Relaxed point defects in Ti4Ge3Si (P21/m)

Each is one defect in a periodic cell, named by the atoms that it adds and removes. Nearby atoms may have rearranged, and its site needn't be the most stable one. Unless it was free, the lattice is the bulk crystal's, which may come from another functional.

One Ge vacancy (Ge35Si12Ti48, net moment 1.4 μB), relaxed in r2SCAN:
95
Lattice="10.1565 0 -0.0116 0 11.1026 0 10.1199 22.2053 13.2939" pbc="T T T"
Ge 9.342 0.925 0.328
Ge 4.282 4.612 0.326
Ge 9.346 4.626 0.332
Ge 4.282 8.342 0.326
Ge 9.346 8.327 0.332
Ti 1.912 12.028 1.149
Ti 1.871 4.616 1.179
Ti 6.93 4.598 1.157
Ti 1.871 8.337 1.179
Ti 6.93 8.355 1.157
Ti 6.946 12.028 1.192
Ti 4.392 6.477 2.175
Ti 9.472 6.477 2.182
Ti 4.398 10.167 2.179
Ti 9.47 10.178 2.184
Ti 4.398 13.888 2.179
Ti 9.47 13.877 2.184
Ge 6.839 6.477 2.984
Ge 11.922 6.477 2.994
Ge 6.841 10.177 3.01
Ge 11.918 10.182 2.992
Ge 6.841 13.879 3.01
Ge 11.918 13.874 2.992
Si 3.295 8.332 3.618
Si 8.362 8.326 3.617
Si 3.312 12.028 3.555
Si 8.37 12.028 3.625
Si 3.295 15.724 3.618
Si 8.362 15.73 3.617
Ti 5.698 8.325 4.471
Ti 10.778 8.327 4.465
Ti 5.696 12.028 4.465
Ti 10.788 12.028 4.468
Ti 5.698 15.731 4.471
Ti 10.778 15.729 4.465
Ti 8.31 10.176 5.41
Ti 13.386 10.195 5.381
Ti 8.31 13.88 5.41
Ti 13.386 13.861 5.381
Ti 8.304 17.579 5.406
Ti 13.384 17.579 5.39
Ge 5.896 13.879 6.317
Ge 10.977 13.879 6.312
Ge 5.888 17.579 6.318
Ge 10.972 17.579 6.312
Ge 5.896 21.279 6.317
Ge 10.977 21.279 6.312
Ge 9.322 12.028 6.973
Ge 14.393 12.028 6.952
Ge 9.313 15.73 6.973
Ge 14.388 15.723 6.956
Ge 9.313 19.428 6.973
Ge 14.388 19.435 6.956
Ti 6.899 15.735 7.885
Ti 11.98 15.73 7.883
Ti 6.899 19.424 7.885
Ti 11.98 19.428 7.883
Ti 6.908 23.13 7.881
Ti 11.989 23.13 7.876
Ti 9.499 17.579 8.819
Ti 14.573 17.579 8.8
Ti 9.511 21.28 8.816
Ti 14.582 21.29 8.798
Ti 9.511 24.981 8.816
Ti 14.582 24.971 8.798
Si 11.92 17.579 9.667
Si 16.978 17.579 9.678
Si 11.928 21.288 9.669
Si 16.995 21.278 9.652
Si 11.928 24.973 9.669
Si 16.995 24.983 9.652
Ge 8.363 19.434 10.291
Ge 13.451 19.438 10.286
Ge 8.365 23.13 10.297
Ge 13.47 23.13 10.334
Ge 8.363 26.827 10.291
Ge 13.451 26.823 10.286
Ti 10.814 19.434 11.099
Ti 15.896 19.466 11.133
Ti 10.815 23.13 11.101
Ti 15.906 23.13 11.059
Ti 10.814 26.827 11.099
Ti 15.896 26.795 11.133
Ti 13.324 21.279 12.118
Ti 18.341 21.274 12.125
Ti 13.324 24.982 12.118
Ti 18.341 24.987 12.125
Ti 13.343 28.682 12.102
Ti 18.409 28.682 12.1
Ge 10.929 28.682 12.949
Ge 16.003 28.682 12.948
Ge 15.843 24.839 13.016
Ge 10.906 24.979 12.952
Ge 10.906 32.385 12.952
Ge 15.843 32.525 13.016

One Si vacancy (Ge36Si11Ti48), relaxed in r2SCAN:
95
Lattice="10.1565 0 -0.0116 0 11.1026 0 10.1199 22.2053 13.2939" pbc="T T T"
Ge 9.331 0.925 0.347
Ge 9.338 4.624 0.341
Ge 9.338 8.329 0.341
Ge 4.219 0.925 0.432
Ge 4.25 4.619 0.352
Ge 4.25 8.334 0.352
Ti 1.84 4.593 1.225
Ti 6.923 4.623 1.179
Ti 6.923 8.33 1.179
Ti 1.84 8.361 1.225
Ti 1.812 12.028 1.151
Ti 6.919 12.028 1.19
Ti 4.386 6.477 2.195
Ti 9.475 6.477 2.184
Ti 4.408 10.152 2.208
Ti 9.525 10.17 2.201
Ti 4.408 13.904 2.208
Ti 9.525 13.886 2.201
Ge 6.837 6.477 3.011
Ge 11.916 6.477 3.004
Ge 6.853 10.175 3.011
Ge 6.853 13.881 3.011
Ge 12.048 10.308 3.06
Ge 12.048 13.748 3.06
Si 3.262 8.34 3.618
Si 8.366 8.327 3.617
Si 8.354 12.028 3.599
Si 3.262 15.716 3.618
Si 8.366 15.729 3.617
Ti 10.784 8.35 4.444
Ti 10.784 15.706 4.444
Ti 5.682 8.335 4.472
Ti 5.735 12.028 4.493
Ti 10.717 12.028 4.469
Ti 5.682 15.721 4.472
Ti 13.402 10.148 5.398
Ti 8.314 10.186 5.401
Ti 8.314 13.869 5.401
Ti 13.402 13.907 5.398
Ti 8.307 17.579 5.407
Ti 13.386 17.579 5.389
Ge 5.907 13.884 6.323
Ge 10.981 13.875 6.3
Ge 5.892 17.579 6.312
Ge 10.968 17.579 6.289
Ge 5.907 21.274 6.323
Ge 10.981 21.283 6.3
Ge 14.374 12.028 6.888
Ge 9.314 12.028 6.972
Ge 9.318 15.727 6.965
Ge 14.39 15.73 6.966
Ge 9.318 19.432 6.965
Ge 14.39 19.429 6.966
Ti 6.903 15.734 7.88
Ti 11.979 15.728 7.863
Ti 6.903 19.425 7.88
Ti 11.979 19.43 7.863
Ti 6.896 23.13 7.881
Ti 11.984 23.13 7.854
Ti 9.502 17.579 8.812
Ti 14.582 17.579 8.803
Ti 9.496 21.281 8.812
Ti 14.578 21.297 8.788
Ti 9.496 24.98 8.812
Ti 14.578 24.964 8.788
Si 11.92 17.579 9.652
Si 16.991 17.579 9.66
Si 11.909 21.281 9.654
Si 16.987 21.279 9.655
Si 11.909 24.98 9.654
Si 16.987 24.982 9.655
Ge 8.36 19.429 10.284
Ge 13.44 19.437 10.271
Ge 8.351 23.13 10.285
Ge 13.435 23.13 10.265
Ge 8.36 26.832 10.284
Ge 13.44 26.824 10.271
Ti 10.806 19.422 11.097
Ti 15.881 19.431 11.102
Ti 10.793 23.13 11.092
Ti 15.872 23.13 11.089
Ti 10.806 26.839 11.097
Ti 15.881 26.83 11.102
Ti 13.334 21.294 12.096
Ti 18.398 21.279 12.1
Ti 13.334 24.967 12.096
Ti 18.398 24.982 12.1
Ti 13.339 28.682 12.094
Ti 18.415 28.682 12.1
Ge 10.918 24.986 12.939
Ge 15.997 28.682 12.947
Ge 10.918 32.378 12.939
Ge 15.98 24.968 12.952
Ge 10.937 28.682 12.968
Ge 15.98 32.396 12.952
